Relaxed surfaces of SmIr2B2 (Fddd)

Miller indices refer to the conventional cell with roughly a = 5.9 Å, b = 9.4 Å, c = 10.7 Å. A slab's termination, or an adsorbate's site, needn't be the most stable one. Unless it was free, the lattice is the bulk crystal's, which may come from another functional.

A (111) slab with C added as an adsorbate (8 B, 1 C, 8 Ir and 4 Sm atoms), relaxed in RPBE with the first 11 atoms held:
21
Lattice="5.5938 0 0 -1.6385 5.9242 0 0 0 23.5055" pbc="T T F"
Sm 4.259 1.496 6.674
B 2.838 3.886 6.949
Ir 1.449 2.443 7.182
B 1.709 0.552 7.85
Ir 4.255 4.814 8.1
Ir 1.441 4.969 8.18
B 0 3.283 8.499
Ir 0.237 1.396 9.402
B 2.847 5.647 9.556
Sm 3.035 2.58 9.981
Sm 0.242 4.893 11.025
B 0.385 1.873 11.445
Ir 4.672 0.135 11.576
B 3.212 4.208 12.557
Ir 1.774 2.529 12.844
Ir 4.554 2.64 12.855
B 3.157 0.993 13.019
Ir 1.747 5.087 13.838
B 0.235 3.476 14.235
Sm 0.495 0.135 14.489
C 0.518 4.518 15.279

A (111) slab with C added as an adsorbate (8 B, 1 C, 8 Ir and 4 Sm atoms), relaxed in RPBE with the first 11 atoms held:
21
Lattice="5.5938 0 0 -1.6385 5.9242 0 0 0 23.5055" pbc="T T F"
Sm 4.259 1.496 6.674
B 2.838 3.886 6.949
Ir 1.449 2.443 7.182
B 1.709 0.552 7.85
Ir 4.255 4.814 8.1
Ir 1.441 4.969 8.18
B 0 3.283 8.499
Ir 0.237 1.396 9.402
B 2.847 5.647 9.556
Sm 3.035 2.58 9.981
Sm 0.242 4.893 11.025
B 0.373 1.9 11.449
Ir 4.682 0.16 11.567
B 3.253 4.192 12.468
Ir 1.713 2.533 12.921
B 3.072 0.996 12.973
Ir 4.495 2.595 12.964
Ir 1.908 5.127 13.805
Sm 0.597 0.058 14.546
C 0.172 2.424 14.589
B 0.828 3.732 14.721

A (111) slab with CH3 added as an adsorbate (8 B, 1 C, 3 H, 8 Ir and 4 Sm atoms), relaxed in RPBE with the first 11 atoms held:
24
Lattice="5.5938 0 0 -1.6385 5.9242 0 0 0 23.5055" pbc="T T F"
Sm 4.259 1.496 6.674
B 2.838 3.886 6.949
Ir 1.449 2.443 7.182
B 1.709 0.552 7.85
Ir 4.255 4.814 8.1
Ir 1.441 4.969 8.18
B 0 3.283 8.499
Ir 0.237 1.396 9.402
B 2.847 5.647 9.556
Sm 3.035 2.58 9.981
Sm 0.242 4.893 11.025
B 0.402 1.848 11.451
Ir 4.687 0.136 11.59
B 3.227 4.158 12.541
Ir 1.825 2.453 12.834
Ir 4.616 2.654 12.901
B 3.202 0.959 13.107
Ir 1.734 4.962 13.791
Sm 0.607 0.018 14.334
B 0.455 3.334 14.408
H 5.074 1.813 15.934
C 0.211 2.656 15.89
H 1.173 2.33 16.334
H -0.201 3.378 16.618

A (111) slab with CH3 added as an adsorbate (8 B, 1 C, 3 H, 8 Ir and 4 Sm atoms), relaxed in RPBE with the first 11 atoms held:
24
Lattice="5.5938 0 0 -1.6385 5.9242 0 0 0 23.5055" pbc="T T F"
Sm 4.259 1.496 6.674
B 2.838 3.886 6.949
Ir 1.449 2.443 7.182
B 1.709 0.552 7.85
Ir 4.255 4.814 8.1
Ir 1.441 4.969 8.18
B 0 3.283 8.499
Ir 0.237 1.396 9.402
B 2.847 5.647 9.556
Sm 3.035 2.58 9.981
Sm 0.242 4.893 11.025
B 0.449 1.831 11.448
Ir 4.663 0.163 11.617
B 3.311 4.244 12.538
Ir 1.865 2.572 12.817
Ir 4.627 2.681 12.887
B 3.218 0.998 13.033
Ir 1.825 5.085 13.944
B 0.45 3.599 14.015
Sm 0.746 0.211 14.292
C 1.752 5.904 15.95
H 4.135 0.781 16.131
H 2.451 0.491 16.284
H 1.914 5.103 16.685

A (111) slab (8 B, 8 Ir and 4 Sm atoms), relaxed in RPBE with the first 11 atoms held:
20
Lattice="5.5938 0 0 -1.6385 5.9242 0 0 0 23.5055" pbc="T T F"
Sm 4.259 1.496 6.674
B 2.838 3.886 6.949
Ir 1.449 2.443 7.182
B 1.709 0.552 7.85
Ir 4.255 4.814 8.1
Ir 1.441 4.969 8.18
B 0 3.283 8.499
Ir 0.237 1.396 9.402
B 2.847 5.647 9.556
Sm 3.035 2.58 9.981
Sm 0.242 4.893 11.025
B 0.432 1.821 11.449
Ir 4.684 0.143 11.604
B 3.28 4.177 12.505
Ir 1.843 2.49 12.826
Ir 4.622 2.649 12.906
B 3.216 0.987 13.167
Ir 1.834 5.016 13.825
B 0.447 3.573 14.057
Sm 0.661 0.031 14.334
